Relaxed structures from a DFT study of In on Zn's site at the threading mixed (a+c) dislocation in ZnO (P63mc)

They can include metastable forms and reference structures, such as a clean host or a free molecule. Learned potentials proposed many of the starting structures, and made any amorphous part.

The defect in the dipole's cell (InO336Zn335), relaxed in r2SCAN:
672
Lattice="19.4025 -19.5811 2.2742 19.1206 19.5811 -3.3933 0 0 10.4225" pbc="T T T"
O 21.894 9.299 -1.963
O 17.094 12.109 -2.017
O 23.551 12.126 -1.992
O 15.592 15.002 -1.959
O 20.342 12.105 -1.933
Zn 28.359 7.491 -1.753
O 18.888 14.918 -1.828
O 22.13 14.927 -1.823
Zn 13.813 10.286 -1.666
Zn 26.727 10.252 -1.609
O 17.652 17.723 -1.608
O 20.87 17.714 -1.61
Zn 15.457 13.074 -1.469
Zn 25.15 7.487 -1.419
Zn 17.017 10.211 -1.432
Zn 23.51 10.261 -1.389
Zn 25.18 13.059 -1.406
Zn 26.883 4.74 -1.35
Zn 18.687 7.417 -1.314
Zn 21.944 7.456 -1.28
Zn 20.273 10.228 -1.333
Zn 18.709 13.016 -1.306
Zn 21.955 13.04 -1.287
Zn 17.248 15.819 -1.184
Zn 20.507 4.664 -1.103
Zn 23.728 4.682 -1.136
Zn 20.513 15.822 -1.132
Zn 35.783 0.887 -0.953
Zn 25.729 1.917 -0.882
Zn 28.845 2.109 -0.928
Zn 19.275 18.615 -0.893
Zn 32.624 1.206 -0.833
Zn 19.35 1.899 -0.824
Zn 22.545 1.899 -0.826
O 32.881 4.731 -0.665
Zn 30.662 -0.54 -0.649
Zn 21.322 -0.896 -0.487
Zn 24.518 -0.895 -0.506
Zn 27.685 -0.845 -0.502
O 8.455 1.94 -0.523
O 11.654 1.883 -0.541
Zn 34.602 3.752 -0.413
O 7.223 4.707 -0.294
Zn 26.575 -3.673 -0.16
Zn 13.01 0.555 -0.226
O 31.689 -4.4 -0.12
O 10.553 4.624 -0.134
O 9.031 7.478 -0.09
Zn 29.866 -3.56 0.046
Zn 3.659 0.914 0.026
Zn 6.853 0.929 0.005
Zn 10.03 0.874 -0.009
Zn 17.029 -3.751 0.147
O 29.882 4.755 0.056
O 10.694 10.321 0.053
Zn 28.382 -6.434 0.154
Zn 5.592 3.733 0.24
O 12.306 7.386 0.162
O 28.267 7.526 0.211
Zn 8.837 3.712 0.299
O 13.956 4.402 0.345
O 13.865 10.307 0.33
Zn 7.367 6.541 0.429
O 26.661 10.292 0.359
Zn 31.616 -6.331 0.469
Zn 12.126 3.57 0.507
Zn 31.573 3.951 0.468
O 15.468 7.361 0.479
O 25.113 7.486 0.549
O 15.503 13.11 0.521
O 12.346 -4.734 0.639
O 26.849 4.709 0.617
Zn 10.596 6.467 0.596
Zn 29.94 6.63 0.635
O 17.052 10.23 0.556
O 20.276 10.242 0.646
O 23.478 10.284 0.584
O 25.12 13.113 0.567
Zn 15.578 -6.582 0.687
O 33.822 -1.724 0.698
O 18.714 7.403 0.671
O 21.943 7.445 0.697
O 18.717 13.054 0.677
O 21.929 13.081 0.69
O 10.743 -7.498 0.804
O 17.245 4.546 0.772
O 23.738 4.645 0.838
Zn 12.23 9.278 0.79
Zn 28.331 9.384 0.821
O 17.264 15.882 0.805
Zn 33.326 -3.655 0.885
O 20.527 4.619 0.881
Zn 13.823 6.323 0.931
O 20.491 15.881 0.851
Zn 14.047 -3.925 1.044
O 35.779 0.991 1.028
O 28.968 1.977 1.028
Zn 13.796 12.195 0.959
O 32.594 1.341 1.109
O 25.788 1.854 1.098
Zn 26.765 6.604 1.093
Zn 15.395 9.263 1.066
Zn 25.116 9.356 1.132
O 19.238 18.684 1.086
O 7.589 -7.471 1.188
Zn 12.423 -6.595 1.223
O 9.295 -4.695 1.209
O 16.165 1.712 1.177
O 19.374 1.826 1.162
O 22.582 1.844 1.157
Zn 28.476 3.856 1.199
Zn 17.07 6.469 1.25
Zn 18.651 9.295 1.246
Zn 17.065 12.099 1.202
Zn 23.56 12.132 1.246
Zn 15.567 14.939 1.247
O 30.613 -0.531 1.297
Zn 23.571 6.54 1.327
Zn 21.902 9.326 1.272
Zn 20.331 12.101 1.297
Zn 10.819 -9.346 1.409
Zn 35.5 -0.936 1.422
Zn 15.577 3.62 1.351
Zn 20.338 6.522 1.373
Zn 18.873 14.882 1.395
Zn 22.117 14.905 1.41
O 6.196 -4.638 1.467
O 11.326 -1.955 1.511
O 14.92 -1.39 1.547
O 21.345 -0.966 1.496
O 24.552 -0.957 1.474
O 27.711 -0.925 1.469
Zn 25.354 3.742 1.491
O 34.53 3.881 1.538
O 18.122 -1.028 1.555
Zn 32.502 -0.661 1.64
Zn 18.892 3.721 1.552
Zn 22.15 3.733 1.583
Zn 17.648 17.654 1.618
Zn 20.853 17.673 1.619
Zn 9.249 -6.578 1.704
O 4.96 -1.836 1.745
O 8.163 -1.828 1.651
O 12.967 0.58 1.729
Zn 10.945 -3.844 1.762
O 23.356 -3.753 1.785
O 26.622 -3.746 1.831
Zn 27.431 0.995 1.812
O 20.136 -3.765 1.861
Zn 17.82 0.899 1.922
Zn 20.989 0.94 1.898
Zn 24.199 0.948 1.87
Zn 30.712 1.52 1.882
Zn 34.278 1.963 1.852
O 20.138 -14.892 2.042
O 23.359 -14.882 1.956
O 21.905 -6.549 2.033
O 25.149 -6.537 2.006
O 10.049 0.948 1.963
O 3.68 0.956 2.006
O 6.881 0.979 1.984
O 21.901 -12.116 2.114
O 25.149 -12.096 2.08
O 23.57 -9.327 2.099
O 26.834 -9.299 2.139
O 28.422 -6.473 2.142
O 16.966 -3.89 2.107
Zn 7.82 -3.717 2.085
O 29.952 -3.638 2.052
Zn 14.852 0.624 2.098
O 20.34 -9.346 2.212
O 18.692 -6.599 2.228
Zn 4.624 -3.724 2.225
Zn 22.959 -1.856 2.213
Zn 26.155 -1.849 2.222
Zn 29.377 -1.73 2.203
O 5.614 3.779 2.224
Zn 19.863 -18.7 2.349
O 16.975 -14.838 2.26
O 18.689 -12.099 2.293
Zn 19.765 -1.864 2.272
Zn 13.044 -1.458 2.333
Zn 9.823 -0.976 2.339
O 31.379 3.673 2.325
O 8.879 3.778 2.289
Zn 16.583 -1.979 2.369
Zn 6.584 -0.923 2.423
O 7.388 6.579 2.412
Zn 21.773 -15.878 2.547
O 17.11 -9.342 2.49
O 31.676 -6.325 2.473
Zn 21.768 -4.649 2.527
Zn 24.985 -4.633 2.499
Zn 3.361 -0.94 2.473
O 12.208 3.67 2.51
O 15.475 -12.096 2.638
Zn 28.278 -4.553 2.623
Zn 33.065 4.654 2.598
O 10.637 6.502 2.584
O 29.852 6.541 2.603
Zn 18.59 -15.902 2.68
Zn 23.54 -13.056 2.677
Zn 25.204 -10.234 2.731
Zn 23.539 -7.445 2.676
Zn 26.78 -7.406 2.714
O 15.488 -6.555 2.651
Zn 18.632 -4.699 2.707
Zn 11.732 1.738 2.678
Zn 2.088 1.853 2.735
Zn 5.288 1.882 2.7
Zn 8.493 1.873 2.708
Zn 20.328 -13.077 2.78
Zn 21.984 -10.267 2.774
Zn 28.44 -10.228 2.832
Zn 20.352 -7.475 2.796
O 12.272 9.281 2.786
O 28.258 9.324 2.788
O 13.916 -9.317 2.912
Zn 30.029 -7.359 2.915
O 13.848 -3.674 2.899
O 33.403 -3.577 2.891
Zn 7.242 4.676 2.931
O 13.877 6.32 2.934
Zn 17.156 -13.044 3.04
Zn 18.783 -10.259 2.969
O 13.851 12.191 2.961
O 12.309 -12.061 3.119
Zn 17.164 -7.476 3.092
Zn 31.588 -4.412 3.06
Zn 10.536 4.58 3.077
O 26.692 6.527 3.063
Zn 9.008 7.471 3.129
O 15.437 9.244 3.063
O 25.076 9.319 3.101
O 12.332 -6.513 3.191
Zn 15.504 -4.665 3.198
O 28.344 3.72 3.167
O 17.106 6.428 3.239
O 18.671 9.275 3.23
O 21.893 9.299 3.248
O 17.097 12.103 3.194
O 23.551 12.127 3.219
Zn 15.591 -10.255 3.319
Zn 30.026 4.72 3.28
O 23.532 6.481 3.302
Zn 10.652 10.323 3.268
O 20.344 12.103 3.277
O 15.601 14.984 3.25
O 10.733 -9.289 3.375
O 35.464 -0.863 3.399
O 15.642 3.539 3.357
O 20.335 6.476 3.354
Zn 12.241 7.373 3.37
O 18.893 14.912 3.383
O 22.132 14.926 3.388
Zn 13.984 -13.013 3.478
O 18.9 3.653 3.542
O 25.28 3.653 3.465
Zn 13.84 4.4 3.526
Zn 28.35 7.495 3.453
Zn 13.813 10.282 3.546
Zn 14.004 -7.471 3.558
O 32.438 -0.612 3.601
O 22.116 3.659 3.564
Zn 26.725 10.255 3.601
O 17.667 17.71 3.602
O 20.876 17.71 3.601
O 9.163 -6.508 3.672
O 10.804 -3.71 3.725
Zn 15.407 7.351 3.692
Zn 15.459 13.062 3.745
Zn 12.409 -10.219 3.778
O 27.356 0.905 3.803
O 34.259 2.09 3.825
Zn 25.143 7.492 3.792
Zn 17.017 10.207 3.78
Zn 23.507 10.263 3.823
Zn 25.179 13.06 3.805
Zn 12.511 -4.678 3.888
Zn 33.842 -1.889 3.9
O 17.78 0.826 3.899
O 20.946 0.862 3.878
O 24.137 0.863 3.852
O 30.639 1.366 3.886
Zn 26.856 4.757 3.867
Zn 18.686 7.416 3.897
Zn 21.941 7.457 3.931
Zn 20.273 10.227 3.878
Zn 18.711 13.012 3.906
Zn 21.955 13.04 3.924
Zn 10.839 -7.451 4.05
Zn 17.204 4.6 3.981
Zn 17.252 15.81 4.026
O 7.731 -3.638 4.057
O 14.773 0.57 4.057
Zn 20.504 4.663 4.107
Zn 23.72 4.683 4.073
Zn 20.514 15.82 4.08
O 4.57 -3.66 4.202
O 19.717 -1.938 4.25
O 22.919 -1.924 4.193
O 26.129 -1.916 4.203
O 29.315 -1.868 4.207
Zn 28.863 2.103 4.169
O 19.872 -18.644 4.329
O 16.588 -2.106 4.345
O 12.96 -1.327 4.296
O 9.733 -0.885 4.325
Zn 35.784 0.888 4.251
Zn 32.604 1.256 4.281
Zn 25.734 1.916 4.318
Zn 19.283 18.611 4.319
Zn 7.629 -7.456 4.432
O 6.513 -0.848 4.404
Zn 16.148 1.849 4.386
Zn 19.35 1.9 4.387
Zn 22.545 1.899 4.383
O 21.78 -15.833 4.526
Zn 9.327 -4.721 4.457
O 21.711 -4.693 4.501
O 24.961 -4.669 4.483
O 3.31 -0.874 4.452
Zn 30.673 -0.56 4.48
O 32.973 4.825 4.546
O 28.289 -4.598 4.622
O 18.573 -15.836 4.655
O 23.54 -13.021 4.655
O 21.958 -10.249 4.748
O 25.206 -10.217 4.712
O 23.516 -7.452 4.653
O 26.792 -7.413 4.701
O 18.537 -4.758 4.673
Zn 6.193 -4.657 4.707
Zn 21.323 -0.895 4.724
Zn 24.519 -0.893 4.704
Zn 27.689 -0.84 4.71
O 2.037 1.911 4.712
O 5.244 1.939 4.678
O 8.456 1.94 4.688
O 11.655 1.883 4.67
O 20.305 -13.039 4.754
O 28.469 -10.212 4.821
O 20.291 -7.487 4.765
Zn 11.247 -2.078 4.752
Zn 14.891 -1.306 4.779
Zn 18.106 -0.916 4.777
Zn 34.625 3.759 4.8
O 18.729 -10.249 4.937
O 30.082 -7.36 4.917
Zn 8.127 -1.879 4.882
O 7.225 4.707 4.917
O 17.103 -13.002 5.004
Zn 23.333 -3.69 5.012
Zn 26.577 -3.676 5.048
Zn 4.935 -1.873 4.976
Zn 13.01 0.554 4.985
Zn 18.308 -17.739 5.105
O 17.073 -7.509 5.058
O 31.69 -4.409 5.09
Zn 20.138 -3.683 5.094
O 10.554 4.624 5.078
O 9.032 7.479 5.121
Zn 23.402 -14.914 5.19
Zn 25.133 -6.488 5.237
O 15.347 -4.773 5.153
Zn 3.661 0.912 5.236
Zn 6.854 0.928 5.216
Zn 10.031 0.873 5.202
Zn 20.21 -14.929 5.281
Zn 25.159 -12.098 5.31
O 15.51 -10.268 5.284
Zn 23.582 -9.3 5.334
Zn 21.914 -6.496 5.269
Zn 29.866 -3.57 5.253
O 29.831 4.813 5.255
O 10.695 10.322 5.264
O 13.889 -13.044 5.441
Zn 21.943 -12.119 5.353
Zn 26.818 -9.279 5.366
Zn 28.38 -6.439 5.366
Zn 17.03 -3.749 5.357
O 12.306 7.387 5.373
O 28.247 7.55 5.421
Zn 17.09 -14.889 5.51
Zn 18.768 -12.109 5.539
Zn 20.383 -9.32 5.454
O 13.896 -7.519 5.522
Zn 18.735 -6.539 5.472
Zn 5.594 3.732 5.451
Zn 8.838 3.712 5.51
O 13.865 10.309 5.542
Zn 31.583 4.19 5.602
O 13.955 4.403 5.556
Zn 7.368 6.54 5.641
O 26.653 10.302 5.57
O 12.319 -10.268 5.744
Zn 17.186 -9.342 5.732
Zn 31.616 -6.338 5.68
Zn 12.126 3.57 5.718
O 15.467 7.362 5.69
O 15.5 13.116 5.735
O 12.346 -4.733 5.85
O 26.816 4.729 5.833
Zn 10.597 6.467 5.808
Zn 29.924 6.685 5.848
O 25.102 7.495 5.76
O 17.05 10.233 5.768
O 23.473 10.289 5.796
O 25.117 13.117 5.779
Zn 15.579 -12.127 5.872
Zn 15.58 -6.58 5.897
O 33.859 -1.77 5.899
O 18.711 7.406 5.883
O 21.937 7.448 5.908
O 20.273 10.245 5.858
O 18.715 13.056 5.889
O 21.926 13.084 5.901
O 10.742 -7.495 6.015
O 17.242 4.547 5.983
O 23.723 4.65 6.048
Zn 12.23 9.278 6.001
Zn 28.325 9.405 6.035
O 17.26 15.885 6.016
Zn 33.333 -3.687 6.092
O 20.52 4.622 6.092
Zn 13.823 6.324 6.142
O 20.488 15.883 6.063
Zn 14.008 -9.355 6.157
O 35.81 0.969 6.233
O 28.878 2.002 6.164
Zn 13.795 12.197 6.172
Zn 14.047 -3.924 6.254
O 32.688 1.253 6.272
O 25.762 1.862 6.303
Zn 26.754 6.623 6.311
Zn 15.394 9.264 6.278
Zn 25.111 9.364 6.345
O 19.23 18.686 6.298
Zn 12.421 -12.107 6.366
O 7.588 -7.469 6.398
Zn 12.423 -6.593 6.433
O 9.295 -4.693 6.42
O 16.164 1.713 6.388
O 19.371 1.827 6.373
O 22.572 1.846 6.366
Zn 28.45 3.9 6.397
Zn 17.063 12.102 6.414
O 30.63 -0.544 6.472
Zn 17.068 6.469 6.461
Zn 23.563 6.544 6.54
Zn 18.648 9.297 6.458
Zn 21.899 9.328 6.484
Zn 20.329 12.104 6.509
Zn 23.557 12.136 6.458
Zn 15.561 14.948 6.46
Zn 10.816 -9.343 6.617
Zn 35.519 -0.952 6.633
Zn 15.575 3.62 6.562
Zn 20.334 6.524 6.585
Zn 18.87 14.885 6.607
Zn 22.115 14.908 6.621
O 6.197 -4.638 6.678
O 11.327 -1.955 6.722
O 21.347 -0.965 6.708
O 24.555 -0.953 6.686
O 27.721 -0.904 6.687
Zn 25.333 3.748 6.704
O 14.921 -1.387 6.758
O 18.123 -1.027 6.766
Zn 32.537 -0.741 6.827
Zn 18.887 3.722 6.764
Zn 22.14 3.735 6.796
O 34.533 3.851 6.756
Zn 17.638 17.657 6.83
Zn 20.848 17.675 6.83
Zn 9.248 -6.577 6.915
O 8.164 -1.828 6.862
O 12.967 0.58 6.941
Zn 10.945 -3.843 6.973
O 23.36 -3.751 6.996
O 26.627 -3.741 7.041
O 4.963 -1.837 6.956
Zn 27.376 1.005 7.037
In 30.735 1.567 7.019
O 18.249 -17.67 7.079
O 20.14 -3.762 7.072
Zn 17.818 0.899 7.134
Zn 20.983 0.94 7.11
Zn 24.181 0.948 7.081
Zn 34.326 1.932 7.071
O 23.363 -14.882 7.167
O 21.909 -6.547 7.244
O 25.152 -6.534 7.218
O 10.049 0.949 7.175
O 3.685 0.956 7.217
O 6.883 0.979 7.195
O 20.147 -14.89 7.253
O 21.906 -12.115 7.326
O 25.152 -12.095 7.291
O 23.574 -9.325 7.31
O 16.969 -3.887 7.318
Zn 7.82 -3.716 7.296
O 29.955 -3.629 7.259
Zn 14.851 0.625 7.309
O 20.347 -9.342 7.423
O 26.836 -9.297 7.351
O 18.699 -6.592 7.439
O 28.424 -6.47 7.354
Zn 4.624 -3.724 7.436
Zn 22.962 -1.856 7.424
Zn 26.159 -1.846 7.427
Zn 29.375 -1.732 7.42
O 31.359 3.666 7.418
O 5.615 3.78 7.435
O 16.997 -14.83 7.474
O 18.702 -12.092 7.505
Zn 19.766 -1.862 7.483
Zn 13.046 -1.458 7.544
Zn 9.824 -0.976 7.55
O 8.88 3.779 7.5
Zn 19.867 -18.702 7.558
Zn 16.584 -1.977 7.58
Zn 6.585 -0.923 7.634
O 7.388 6.58 7.624
O 17.125 -9.325 7.699
O 31.675 -6.322 7.684
Zn 21.771 -4.647 7.738
Zn 24.99 -4.63 7.71
Zn 3.365 -0.94 7.684
O 12.209 3.671 7.722
Zn 21.779 -15.88 7.758
O 15.511 -12.056 7.838
Zn 28.281 -4.551 7.834
Zn 33.081 4.616 7.819
O 10.638 6.504 7.796
O 29.859 6.525 7.813
Zn 18.601 -15.904 7.89
Zn 23.543 -13.057 7.889
Zn 25.206 -10.234 7.943
Zn 23.542 -7.443 7.887
Zn 26.782 -7.405 7.926
O 15.492 -6.549 7.862
Zn 18.635 -4.693 7.919
Zn 11.732 1.738 7.889
Zn 2.095 1.852 7.947
Zn 5.291 1.883 7.912
Zn 8.495 1.873 7.92
Zn 20.335 -13.077 7.992
Zn 21.988 -10.266 7.986
Zn 28.441 -10.227 8.043
Zn 20.355 -7.471 8.008
O 12.273 9.283 7.997
O 28.262 9.319 8.001
O 13.924 -9.307 8.123
Zn 30.03 -7.358 8.128
O 13.848 -3.671 8.109
O 33.396 -3.566 8.103
Zn 7.243 4.677 8.143
O 13.878 6.321 8.146
Zn 17.168 -13.036 8.248
Zn 18.789 -10.253 8.18
O 13.851 12.195 8.173
O 12.319 -12.048 8.336
Zn 17.172 -7.462 8.304
Zn 31.587 -4.409 8.274
Zn 10.537 4.581 8.289
O 26.702 6.518 8.28
Zn 9.008 7.473 8.34
O 15.438 9.246 8.274
O 25.079 9.314 8.314
O 12.332 -6.508 8.402
Zn 15.506 -4.659 8.408
O 28.378 3.693 8.369
O 18.67 9.277 8.442
Zn 15.609 -10.224 8.534
Zn 30.043 4.719 8.518
O 17.107 6.428 8.451
O 23.536 6.481 8.514
Zn 10.653 10.326 8.479
O 10.731 -9.28 8.585
O 35.447 -0.862 8.612
O 15.644 3.54 8.569
O 20.337 6.476 8.566
Zn 12.242 7.375 8.582
Zn 14.029 -12.93 8.704
O 25.292 3.654 8.679
Zn 13.841 4.401 8.738
Zn 14.007 -7.461 8.769
O 32.4 -0.605 8.792
O 18.903 3.653 8.754
O 22.122 3.661 8.778
O 9.162 -6.504 8.884
O 10.804 -3.708 8.937
Zn 15.408 7.352 8.903
Zn 12.411 -10.199 8.987
O 27.363 0.914 9.024
O 34.24 2.072 9.037
Zn 12.513 -4.673 9.1
Zn 33.819 -1.874 9.126
O 17.78 0.826 9.111
O 20.947 0.862 9.09
O 24.138 0.864 9.064
O 30.63 1.39 9.099
Zn 17.205 4.601 9.193
Zn 10.84 -7.443 9.262
O 7.73 -3.635 9.268
O 14.773 0.57 9.269
O 4.567 -3.657 9.414
O 22.918 -1.925 9.403
O 26.126 -1.916 9.407
O 29.321 -1.854 9.411
O 19.885 -18.649 9.539
O 19.715 -1.939 9.461
O 12.96 -1.326 9.507
O 9.732 -0.883 9.537
Zn 7.626 -7.447 9.645
O 16.587 -2.107 9.557
O 6.511 -0.847 9.615
Zn 16.149 1.85 9.598
O 21.782 -15.833 9.738
Zn 9.327 -4.718 9.668
O 21.71 -4.694 9.713
O 24.961 -4.668 9.694
O 3.306 -0.872 9.664
O 28.291 -4.59 9.833
O 18.577 -15.841 9.867
O 23.539 -13.02 9.867
O 25.206 -10.215 9.923
O 23.515 -7.452 9.864
O 26.794 -7.41 9.913
O 18.535 -4.761 9.886
Zn 6.191 -4.653 9.919
O 2.033 1.911 9.924
O 5.242 1.939 9.89
O 20.303 -13.04 9.967
O 21.957 -10.25 9.96
O 28.47 -10.21 10.032
O 20.289 -7.489 9.977
Zn 11.246 -2.076 9.964
Zn 14.89 -1.306 9.99
Zn 18.105 -0.917 9.989
O 18.724 -10.253 10.149
O 30.083 -7.356 10.128
Zn 8.126 -1.877 10.093
O 17.094 -13.01 10.214
Zn 23.332 -3.691 10.223
Zn 4.932 -1.871 10.187
Zn 18.326 -17.745 10.317
O 17.069 -7.515 10.271
Zn 20.136 -3.685 10.306
Zn 23.404 -14.913 10.401
Zn 25.133 -6.488 10.448
O 15.345 -4.774 10.363
Zn 20.212 -14.931 10.493
Zn 25.159 -12.097 10.521
O 15.504 -10.283 10.5
Zn 23.581 -9.3 10.545
Zn 21.913 -6.497 10.481
Zn 21.941 -12.12 10.564
Zn 26.818 -9.277 10.577
Zn 17.091 -14.897 10.719
O 13.883 -13.078 10.663
Zn 18.762 -12.114 10.749
Zn 20.38 -9.322 10.665
O 13.895 -7.523 10.733
Zn 18.731 -6.543 10.685
Zn 17.181 -9.349 10.947
O 12.318 -10.275 10.951
Zn 15.576 -12.141 11.098
Zn 14.006 -9.358 11.369
Zn 12.424 -12.11 11.579
O 18.242 -17.671 12.291
